Relaxed surfaces of CaSi3Co3ZrMgNa (P4mm)

Miller indices refer to the conventional cell with roughly a = 3.8 Å, c = 25.6 Å. A slab's termination, or an adsorbate's site, needn't be the most stable one. Unless it was free, the lattice is the bulk crystal's, which may come from another functional.

A (001) slab (2 Ca, 6 Co, 2 Mg, 2 Na, 6 Si and 2 Zr atoms), relaxed in r2SCAN+rVV10 with the first 13 atoms held:
20
Lattice="3.7535 0 0 0 3.7535 0 0 0 37.8074" pbc="T T F"
Zr 1.877 1.877 12.361
Si 0 0 13.52
Co 1.877 0 14.727
Co 0 1.877 14.727
Si 1.877 1.877 15.932
Zr 0 0 17.092
Si 1.877 1.877 18.284
Co 1.877 0 19.47
Co 0 1.877 19.47
Si 0 0 20.677
Ca 1.877 1.877 21.926
Mg 0 0 24.061
Mg 1.877 1.877 25.646
Ca 0 0 7.527
Si 1.877 1.877 8.76
Co 1.877 0 9.989
Co 0 1.877 9.989
Si 0 0 11.168
Na 0 0 27.803
Na 1.877 1.877 30.374

A (102) slab (6 Ca, 18 Co, 6 Mg, 6 Na, 18 Si and 6 Zr atoms), relaxed in r2SCAN+rVV10 with the first 25 atoms held:
60
Lattice="3.7535 0 0 0 26.6871 0 0 0 27.3726" pbc="T T F"
Co 0 6.068 11.451
Zr 0 13.418 11.65
Zr 1.877 8.349 12.12
Co 1.877 15.699 12.319
Mg 1.877 22.155 12.256
Ca 0 3.167 12.557
Si 0 16.858 12.659
Co 0 10.62 12.786
Si 1.877 11.777 13.125
Co 1.877 5.54 13.252
Si 0 6.678 13.586
Mg 0 20.105 13.611
Na 1.877 26.618 13.564
Si 1.877 14.034 13.786
Co 0 15.171 14.12
Si 0 8.934 14.247
Co 1.877 10.092 14.587
Si 1.877 3.854 14.714
Na 0 23.664 14.654
Ca 1.877 17.528 14.811
Co 0 5.012 15.053
Zr 0 12.362 15.252
Zr 1.877 7.293 15.722
Co 1.877 14.644 15.921
Mg 1.877 21.099 15.858
Si 1.877 6.953 7.229
Co 0 7.628 7.97
Ca 0 4.821 8.608
Zr 1.877 9.464 8.635
Co 0 11.632 9.295
Si 1.877 12.764 9.39
Co 1.877 6.72 9.638
Na 1.877 1.419 9.849
Si 0 7.772 10.105
Si 1.877 15.076 10.088
Mg 0 21.185 10.101
Co 0 16.04 10.626
Si 0 10.011 10.714
Ca 1.877 18.287 10.753
Na 0 24.692 10.904
Si 1.877 4.934 11.019
Co 1.877 11.169 11.02
Si 0 15.798 16.346
Co 0 9.548 16.354
Ca 0 2.568 16.735
Co 1.877 4.685 16.744
Si 1.877 10.709 16.662
Na 1.877 25.65 17.145
Mg 0 18.781 17.179
Si 0 5.638 17.295
Si 1.877 12.956 17.275
Co 0 14.025 17.74
Si 0 7.956 17.986
Co 1.877 9.084 18.078
Na 0 22.506 18.325
Zr 0 11.282 18.732
Ca 1.877 16.022 18.77
Mg 1.877 19.798 19.256
Co 1.877 13.132 19.407
Si 0 13.8 20.13

A (102) slab (10 Ca, 30 Co, 10 Mg, 10 Na, 30 Si and 10 Zr atoms), relaxed in r2SCAN+rVV10 with the first 25 atoms held:
100
Lattice="3.7535 0 0 0 26.6871 0 0 0 34.5765" pbc="T T F"
Co 0 5.012 15.053
Zr 0 12.362 15.252
Zr 1.877 7.293 15.722
Co 1.877 14.644 15.921
Mg 1.877 21.099 15.858
Ca 0 2.111 16.159
Si 0 15.802 16.261
Co 0 9.564 16.388
Si 1.877 10.721 16.727
Co 1.877 4.484 16.854
Si 0 5.622 17.188
Mg 0 19.049 17.212
Na 1.877 25.562 17.166
Si 1.877 12.978 17.388
Co 0 14.116 17.722
Si 0 7.878 17.849
Co 1.877 9.036 18.189
Si 1.877 2.798 18.316
Na 0 22.608 18.256
Ca 1.877 16.472 18.413
Co 0 3.956 18.655
Zr 0 11.306 18.854
Zr 1.877 6.238 19.324
Co 1.877 13.588 19.523
Mg 1.877 20.043 19.459
Si 1.877 7.117 7.246
Co 0 7.79 8.004
Ca 0 4.957 8.509
Zr 1.877 9.646 8.656
Si 1.877 12.683 9.318
Co 0 11.594 9.354
Co 1.877 6.82 9.641
Na 1.877 1.499 9.752
Si 1.877 15.034 10.019
Si 0 7.838 10.144
Mg 0 21.158 10.396
Ca 1.877 18.139 10.517
Co 0 15.963 10.609
Si 0 10.047 10.832
Si 1.877 4.974 10.935
Na 0 24.619 10.924
Co 1.877 11.195 11.105
Co 0 6.079 11.423
Zr 0 13.367 11.565
Zr 1.877 8.405 12.185
Co 1.877 15.668 12.271
Ca 0 3.242 12.478
Si 0 16.904 12.601
Mg 1.877 22.216 12.573
Co 0 10.666 12.912
Co 1.877 5.513 13.183
Si 1.877 11.81 13.206
Mg 0 19.873 13.352
Na 1.877 26.667 13.416
Si 0 6.658 13.571
Si 1.877 14.071 13.788
Co 0 15.201 14.101
Si 0 8.916 14.276
Co 1.877 10.082 14.624
Si 1.877 3.861 14.696
Ca 1.877 17.511 14.782
Na 0 23.77 14.774
Ca 0 1.097 19.845
Si 0 14.737 19.869
Co 0 8.527 19.951
Si 1.877 9.692 20.3
Co 1.877 3.415 20.481
Si 0 4.548 20.788
Mg 0 17.996 20.867
Si 1.877 11.948 21.009
Na 1.877 24.831 21.309
Si 0 6.808 21.374
Co 0 13.09 21.388
Co 1.877 7.949 21.67
Si 1.877 1.76 22.023
Ca 1.877 15.355 22.053
Na 0 21.402 22.065
Co 0 2.986 22.337
Zr 0 10.214 22.394
Zr 1.877 5.272 23.017
Co 1.877 12.543 23.153
Mg 1.877 18.643 23.322
Co 0 7.434 23.476
Si 0 13.66 23.633
Si 1.877 8.586 23.746
Co 1.877 2.696 24.01
Ca 0 0.613 24.159
Si 1.877 10.798 24.439
Si 0 3.618 24.6
Mg 0 16.399 24.586
Na 1.877 23.58 24.641
Co 0 11.824 24.945
Co 1.877 7.049 25.229
Si 0 5.964 25.283
Na 0 20.286 25.649
Zr 0 8.982 25.927
Ca 1.877 13.754 26.103
Co 1.877 10.854 26.576
Mg 1.877 17.58 26.554
Si 0 11.516 27.323

A (113) slab (10 Ca, 30 Co, 10 Mg, 10 Na, 30 Si and 10 Zr atoms), relaxed in r2SCAN+rVV10 with the first 45 atoms held:
100
Lattice="5.3083 0 0 2.6541 26.8187 0 0 0 29.2278" pbc="T T F"
Si 2.654 13.965 11.868
Co 1.327 10.174 12.079
Co 3.981 10.174 12.079
Na 2.654 23.81 12.15
Si 2.654 6.382 12.29
Zr 5.308 7.52 12.644
Si 5.308 16.25 12.579
Ca 2.654 17.442 12.95
Na 5.308 26.224 12.901
Si 2.654 8.628 12.988
Co 1.327 4.856 13.206
Co 3.981 4.856 13.206
Co 3.981 14.703 13.488
Co 6.635 14.703 13.488
Mg 5.308 19.481 13.584
Ca 5.308 2.1 13.739
Si 5.308 10.931 13.705
Zr 2.654 12.039 14.049
Si 2.654 3.31 14.114
Mg 2.654 20.995 14.054
Si 5.308 13.177 14.403
Co 1.327 9.386 14.614
Co 3.981 9.386 14.614
Na 5.308 23.022 14.685
Si 5.308 5.594 14.825
Si 2.654 15.462 15.113
Zr 2.654 6.732 15.179
Na 2.654 25.436 15.435
Si 5.308 7.84 15.523
Ca 5.308 16.654 15.484
Co 1.327 4.068 15.74
Co 3.981 4.068 15.74
Co 3.981 13.915 16.022
Co 6.635 13.915 16.022
Mg 2.654 18.693 16.118
Si 2.654 10.143 16.239
Ca 2.654 1.312 16.273
Si 5.308 2.522 16.649
Zr 5.308 11.251 16.584
Mg 5.308 20.207 16.589
Si 2.654 12.389 16.937
Co 1.327 8.598 17.148
Co 3.981 8.598 17.148
Na 2.654 22.234 17.219
Si 2.654 4.806 17.359
Si 5.308 17.627 7.39
Ca 2.654 18.837 7.5
Co 3.933 16.269 8.433
Co 6.684 16.269 8.433
Mg 5.308 20.884 8.41
Si 5.308 12.466 8.621
Mg 2.654 22.289 9.033
Zr 2.654 13.633 9.142
Si 5.308 14.745 9.243
Na 5.308 24.4 9.233
Co 1.352 11.03 9.611
Co 3.956 11.03 9.611
Si 5.308 7.228 9.679
Si 2.654 17.041 10.034
Zr 2.654 8.463 10.248
Na 5.308 0.285 10.289
Ca 5.308 18.166 10.316
Si 5.308 9.459 10.358
Co 1.31 5.817 10.7
Co 3.998 5.817 10.7
Co 3.998 15.462 10.94
Co 6.619 15.462 10.94
Ca 2.654 3.197 11.015
Mg 2.654 20.097 11.003
Si 2.654 11.728 11.204
Mg 5.308 21.696 11.396
Si 5.308 4.23 11.498
Zr 5.308 12.804 11.52
Zr 5.308 5.974 17.703
Si 5.308 14.585 17.729
Si 2.654 7.045 18.019
Co 1.31 3.317 18.283
Co 3.998 3.317 18.283
Ca 2.654 15.636 18.28
Na 5.308 24.733 18.295
Co 1.305 12.973 18.514
Co 4.003 12.973 18.514
Mg 5.308 17.876 18.591
Si 5.308 9.327 18.864
Ca 5.308 0.63 19.027
Zr 2.654 10.33 18.974
Mg 2.654 19.315 19.013
Si 2.654 1.776 19.238
Si 5.308 11.561 19.542
Co 1.359 7.763 19.612
Co 3.949 7.763 19.612
Si 5.308 4.084 19.947
Na 5.308 21.18 19.962
Zr 2.654 5.165 20.093
Si 5.308 6.344 20.609
Co 1.376 2.611 20.822
Co 3.933 2.611 20.822
Na 2.654 24.038 20.882
Ca 2.654 0.161 21.846
Si 5.308 1.36 21.98

A (001) slab (2 Ca, 6 Co, 2 Mg, 2 Na, 6 Si and 2 Zr atoms), relaxed in r2SCAN+rVV10 with the first 14 atoms held:
20
Lattice="3.7535 0 0 0 3.7535 0 0 0 38.1014" pbc="T T F"
Co 1.877 0 12.805
Co 0 1.877 12.805
Si 0 0 13.991
Zr 1.877 1.877 15.183
Si 0 0 16.342
Co 1.877 0 17.549
Co 0 1.877 17.549
Si 1.877 1.877 18.754
Zr 0 0 19.915
Si 1.877 1.877 21.106
Co 1.877 0 22.292
Co 0 1.877 22.292
Si 0 0 23.499
Ca 1.877 1.877 24.748
Na 1.877 1.877 7.478
Ca 0 0 10.315
Si 1.877 1.877 11.6
Mg 0 0 26.867
Mg 1.877 1.877 28.459
Na 0 0 30.592

A (103) slab (6 Ca, 18 Co, 6 Mg, 6 Na, 18 Si and 6 Zr atoms), relaxed in r2SCAN+rVV10 with the first 22 atoms held:
60
Lattice="3.7535 0 0 0 27.9758 0 0 0 25.2465" pbc="T T F"
Si 1.877 3.928 10.946
Mg 1.877 22.393 10.864
Si 0 9.026 11.138
Si 1.877 14.143 11.337
Co 0 5.033 11.432
Co 1.877 10.131 11.623
Co 0 15.228 11.814
Mg 0 20.186 11.944
Ca 0 2.014 12.154
Zr 1.877 7.209 12.389
Zr 0 12.296 12.575
Na 1.877 26.651 12.736
Ca 1.877 17.476 12.803
Co 1.877 4.277 13.15
Co 0 9.375 13.341
Na 0 23.581 13.437
Co 1.877 14.473 13.532
Si 0 5.363 13.627
Si 1.877 10.479 13.826
Si 0 15.578 14.018
Mg 1.877 20.882 14.3
Si 1.877 2.417 14.382
Si 1.877 6.343 7.388
Si 0 10.66 7.659
Si 1.877 15.194 7.83
Co 0 7.047 8.114
Co 1.877 11.588 8.259
Co 0 16.146 8.42
Ca 1.877 18.304 8.352
Ca 0 4.09 8.52
Mg 0 21.271 8.753
Zr 1.877 8.884 8.969
Zr 0 13.618 9.175
Na 1.877 0.546 9.266
Co 1.877 5.884 9.688
Na 0 25.026 9.835
Co 0 10.868 9.933
Co 1.877 15.907 10.061
Si 0 6.89 10.264
Si 1.877 11.958 10.428
Si 0 17.076 10.463
Si 0 7.544 14.547
Si 1.877 12.624 14.707
Co 0 3.573 14.854
Co 1.877 8.637 15.033
Co 0 13.643 15.285
Mg 0 18.447 15.283
Zr 1.877 5.863 15.781
Zr 0 10.64 15.99
Na 1.877 25.465 16.202
Ca 0 1.211 16.524
Co 1.877 3.295 16.469
Ca 1.877 15.525 16.478
Co 0 7.944 16.714
Co 1.877 12.492 16.858
Na 0 22.059 16.883
Si 0 4.241 17.086
Si 1.877 8.884 17.303
Mg 1.877 19.226 17.464
Si 0 13.191 17.57
